Relaxed structures: Pm-3m MgAu(111) on P63/mmc YSF(0001)

3 cells of MgAu(111) on 4 of YSF(0001), with [11-2] along [2-1-10]; the film is strained by +1.1% and +1.1% in the plane and −0.4% along its normal. The learned potential PET-MAD placed the film on the substrate, for up to three pairs of terminations. DFT then relaxed up to 6 Å on each side of the interface, with the rest of the substrate held and the rest of the film rigid, and the same atoms of each slab alone.

The interface (21 Au, 24 F, 21 Mg, 24 S and 24 Y atoms), relaxed in r2SCAN+rVV10:
114
Lattice="-4.0266 6.9743 0 -4.0266 -6.9743 0 0 0 51.84" pbc="T T F"
F -6.25 -1.019 6.615
F -4.237 2.468 6.615
F -2.257 -3.344 6.687
F -0.243 0.143 6.687
Y -6.278 1.291 6.99
Y -4.265 4.778 6.99
S -6.051 1.169 9.5
S -4.038 4.656 9.5
S -4 -2.343 9.559
S -1.987 1.145 9.559
Y -5.984 -3.523 10.933
Y -3.971 -0.036 10.933
Y -2.066 -3.457 11.016
Y -0.053 0.03 11.016
S -4.027 -4.65 12.418
S -6.04 -1.162 12.418
S -2.013 -1.162 12.418
S -4.027 2.325 12.418
Y -4.027 -4.65 15.153
F -2.013 -3.487 15.153
F -4.027 -2.325 15.153
Y -6.04 -1.162 15.153
Y -2.013 -1.162 15.153
F -4.027 0 15.153
F 0 0 15.153
F -6.04 1.162 15.153
F -2.013 1.162 15.153
Y -4.027 2.325 15.153
F -2.013 3.487 15.153
F -4.027 4.65 15.153
S -4.027 -4.65 17.887
S -6.04 -1.162 17.887
S -2.013 -1.162 17.887
S -4.027 2.325 17.887
Y -2.013 -3.487 19.33
Y -4.027 0 19.33
Y 0 0 19.33
Y -2.013 3.487 19.33
S -4.027 -2.325 20.772
S -6.04 1.162 20.772
S -2.013 1.162 20.772
S -4.027 4.65 20.772
F -4.027 -4.65 23.507
F -2.013 -3.487 23.507
Y -4.027 -2.325 23.507
F -6.04 -1.162 23.507
F -2.013 -1.162 23.507
F -4.027 0 23.507
F 0 0 23.507
Y -6.04 1.162 23.507
Y -2.013 1.162 23.507
F -4.027 2.325 23.507
F -2.013 3.487 23.507
Y -4.027 4.65 23.507
S -5.992 1.116 26.226
S -3.946 4.623 26.23
S -4.113 -2.295 26.275
S -2.071 1.199 26.274
Y -2.029 -3.478 27.56
Y -0.019 0.007 27.605
Y -4.021 -0.012 27.767
Y -2 3.462 27.793
S -1.951 -1.2 29.063
S -3.902 -4.684 29.188
S -4.139 2.373 29.161
S -6.202 -1.155 29.301
Y -6.149 1.193 31.099
Y -4.353 4.825 31.11
F -4.029 -6.938 31.576
F -4.617 -0.146 31.713
F -4.68 2.736 31.847
F -2.316 -2.081 31.907
Mg -3.898 -1.523 32.893
Mg -0.227 0.264 33.548
Mg -3.99 2.442 33.627
Au -6.807 -2.087 33.933
Au -2.773 -4.553 34.178
Au -2.699 0.279 34.578
Mg -5.441 -4.375 35.17
Mg -1.357 -2.176 35.196
Mg -5.549 0.219 35.206
Au -4.106 -2.114 35.563
Au -0.149 0.198 36.306
Au -4.11 2.491 36.301
Mg -6.703 -2.127 37.022
Mg -2.839 -4.343 37.056
Mg -2.863 0.075 37.228
Au -5.582 0.25 38.005
Au -1.498 2.5 38.017
Au -1.386 -2.158 38.051
Mg -4.143 -2.138 39.006
Mg -0.116 0.186 39.006
Mg -4.143 2.511 39.006
Au -2.8 -4.463 39.942
Au -2.8 0.186 39.942
Au -2.8 4.836 39.942
Mg -1.458 -2.136 40.916
Mg -5.484 0.189 40.916
Mg -1.458 2.514 40.916
Au -4.142 -2.136 41.804
Au -0.116 0.189 41.804
Au -4.142 2.514 41.804
Mg -2.801 -4.459 42.665
Mg -2.801 0.191 42.665
Mg -2.801 4.84 42.665
Au -1.459 -2.133 43.818
Au -5.485 0.192 43.818
Au -1.459 2.517 43.818
Mg -4.142 -2.132 44.653
Mg -0.115 0.192 44.653
Mg -4.142 2.517 44.653
Au -2.8 -4.459 45.253
Au -2.8 0.19 45.253
Au -2.8 4.84 45.253

The strained slab of Pm-3m MgAu(111) alone (21 Au and 21 Mg atoms), relaxed in r2SCAN+rVV10:
42
Lattice="-4.0266 6.9743 0 -4.0266 -6.9743 0 0 0 25.6" pbc="T T F"
Mg -4.129 -6.781 6.932
Mg -4.129 -2.131 6.932
Mg -4.129 2.518 6.932
Au -2.779 -4.456 7.722
Au -6.806 -2.131 7.722
Au -2.779 0.194 7.722
Mg -5.477 -4.456 8.62
Mg -1.45 -2.131 8.62
Mg -5.477 0.193 8.62
Au -4.112 -6.781 9.669
Au -4.112 -2.132 9.669
Au -4.112 2.518 9.669
Mg -2.786 -4.457 10.549
Mg -6.812 -2.132 10.549
Mg -2.786 0.193 10.549
Au -1.479 -2.132 11.468
Au -5.506 0.193 11.468
Au -1.479 2.518 11.468
Mg -4.147 -2.132 12.431
Mg -0.121 0.193 12.431
Mg -4.147 2.518 12.431
Au -2.805 -4.456 13.367
Au -2.805 0.193 13.367
Au -2.805 4.843 13.367
Mg -1.462 -2.129 14.341
Mg -5.489 0.196 14.341
Mg -1.462 2.521 14.341
Au -4.147 -2.129 15.229
Au -0.12 0.196 15.229
Au -4.147 2.52 15.229
Mg -2.805 -4.452 16.09
Mg -2.805 0.197 16.09
Mg -2.805 4.847 16.09
Au -1.463 -2.126 17.243
Au -5.49 0.198 17.243
Au -1.463 2.523 17.243
Mg -4.146 -2.126 18.078
Mg -0.12 0.199 18.078
Mg -4.146 2.524 18.078
Au -2.805 -4.452 18.678
Au -2.805 0.197 18.678
Au -2.805 4.847 18.678

The interface (21 Au, 24 F, 21 Mg, 24 S and 24 Y atoms), relaxed in r2SCAN+rVV10:
114
Lattice="-4.0266 6.9743 0 -4.0266 -6.9743 0 0 0 53.76" pbc="T T F"
F -2.257 -3.344 7.338
F -6.25 -1.019 7.266
F -0.243 0.143 7.338
F -4.237 2.468 7.266
Y -6.278 1.291 7.641
Y -4.265 4.778 7.641
S -4 -2.343 10.209
S -1.987 1.145 10.209
S -6.051 1.169 10.15
S -4.038 4.656 10.15
Y -5.984 -3.523 11.583
Y -3.971 -0.036 11.583
Y -2.066 -3.457 11.667
Y -0.053 0.03 11.667
S -4.027 -4.65 13.069
S -6.04 -1.162 13.069
S -2.013 -1.162 13.069
S -4.027 2.325 13.069
Y -4.027 -4.65 15.804
F -2.013 -3.487 15.804
F -4.027 -2.325 15.804
Y -6.04 -1.162 15.804
Y -2.013 -1.162 15.804
F -4.027 0 15.804
F 0 0 15.804
F -6.04 1.162 15.804
F -2.013 1.162 15.804
Y -4.027 2.325 15.804
F -2.013 3.487 15.804
F -4.027 4.65 15.804
S -4.027 -4.65 18.538
S -6.04 -1.162 18.538
S -2.013 -1.162 18.538
S -4.027 2.325 18.538
Y -2.013 -3.487 19.981
Y -4.027 0 19.981
Y 0 0 19.981
Y -2.013 3.487 19.981
S -4.027 -2.325 21.423
S -6.04 1.162 21.423
S -2.013 1.162 21.423
S -4.027 4.65 21.423
F -4.027 -4.65 24.158
F -2.013 -3.487 24.158
Y -4.027 -2.325 24.158
F -6.04 -1.162 24.158
F -2.013 -1.162 24.158
F -4.027 0 24.158
F 0 0 24.158
Y -6.04 1.162 24.158
Y -2.013 1.162 24.158
F -4.027 2.325 24.158
F -2.013 3.487 24.158
Y -4.027 4.65 24.158
S -3.967 -2.363 26.875
S -1.931 1.143 26.887
S -6.094 1.18 26.919
S -4.065 4.694 26.919
Y -4.014 0.01 28.231
Y -2.022 3.503 28.252
Y -8.042 -0.005 28.45
Y -6.014 3.473 28.401
S -5.96 -1.163 29.742
S -3.955 2.287 29.746
S -2.074 -1.17 29.845
S -4.105 -4.581 29.927
Y -4.173 -2.193 31.605
Y -2.415 1.583 31.964
F -5.928 -3.294 32.132
F -3.592 -0.234 32.189
F -3.088 -3.151 33.108
F -3.963 2.113 33.243
Au -0.962 1.542 34.575
Au -4.88 -0.771 34.782
Au -4.769 4.297 34.834
Mg -3.489 -3.128 35.04
Mg -3.74 1.737 35.158
Mg -7.487 -0.495 35.296
Au -6.2 -3.042 36.134
Au -2.329 -0.615 36.189
Au -6.312 1.736 36.367
Mg -4.963 -0.622 37.344
Mg -0.984 1.691 37.263
Mg -4.953 4.074 37.345
Au -3.653 -2.977 38.083
Au -3.665 1.718 38.084
Au -7.665 -0.545 38.17
Mg -6.285 -2.931 39.061
Mg -2.269 -0.597 39.071
Mg -6.266 1.74 39.14
Au -4.91 -5.24 40.047
Au -4.91 -0.59 40.047
Au -4.91 4.059 40.047
Mg -3.568 -2.915 40.983
Mg -7.595 -0.59 40.983
Mg -3.568 1.735 40.983
Au -6.253 -2.916 41.938
Au -2.226 -0.591 41.938
Au -6.253 1.733 41.938
Mg -4.91 -5.239 42.867
Mg -4.91 -0.589 42.867
Mg -4.91 4.06 42.867
Au -3.57 -2.915 43.732
Au -7.597 -0.59 43.732
Au -3.57 1.735 43.732
Mg -6.253 -2.911 44.779
Mg -2.226 -0.586 44.779
Mg -6.253 1.738 44.779
Au -4.907 -5.236 45.661
Au -4.907 -0.587 45.661
Au -4.907 4.063 45.661
Mg -3.567 -2.909 46.498
Mg -7.594 -0.584 46.498
Mg -3.567 1.74 46.498

The strained slab of Pm-3m MgAu(111) alone (21 Au and 21 Mg atoms), relaxed in r2SCAN+rVV10:
42
Lattice="-4.0266 6.9743 0 -4.0266 -6.9743 0 0 0 25.6" pbc="T T F"
Au -4.946 -5.237 6.94
Au -4.946 -0.588 6.941
Au -4.946 4.062 6.941
Mg -3.625 -2.912 7.435
Mg -7.651 -0.587 7.435
Mg -3.625 1.737 7.435
Au -6.333 -2.912 8.344
Au -2.306 -0.587 8.344
Au -6.333 1.737 8.345
Mg -4.982 -5.236 9.502
Mg -4.981 -0.587 9.503
Mg -4.982 4.063 9.503
Au -3.643 -2.911 10.328
Au -7.669 -0.586 10.328
Au -3.643 1.738 10.328
Mg -6.292 -2.911 11.247
Mg -2.266 -0.586 11.247
Mg -6.292 1.738 11.248
Au -4.924 -5.236 12.229
Au -4.924 -0.587 12.229
Au -4.924 4.063 12.229
Mg -3.582 -2.911 13.165
Mg -7.608 -0.587 13.165
Mg -3.582 1.738 13.165
Au -6.267 -2.913 14.119
Au -2.24 -0.588 14.119
Au -6.267 1.737 14.119
Mg -4.924 -5.235 15.049
Mg -4.924 -0.586 15.049
Mg -4.924 4.064 15.049
Au -3.584 -2.911 15.914
Au -7.611 -0.587 15.914
Au -3.584 1.738 15.914
Mg -6.267 -2.908 16.961
Mg -2.24 -0.583 16.961
Mg -6.267 1.742 16.961
Au -4.921 -5.233 17.842
Au -4.921 -0.583 17.842
Au -4.921 4.066 17.842
Mg -3.581 -2.906 18.679
Mg -7.608 -0.581 18.679
Mg -3.581 1.744 18.679
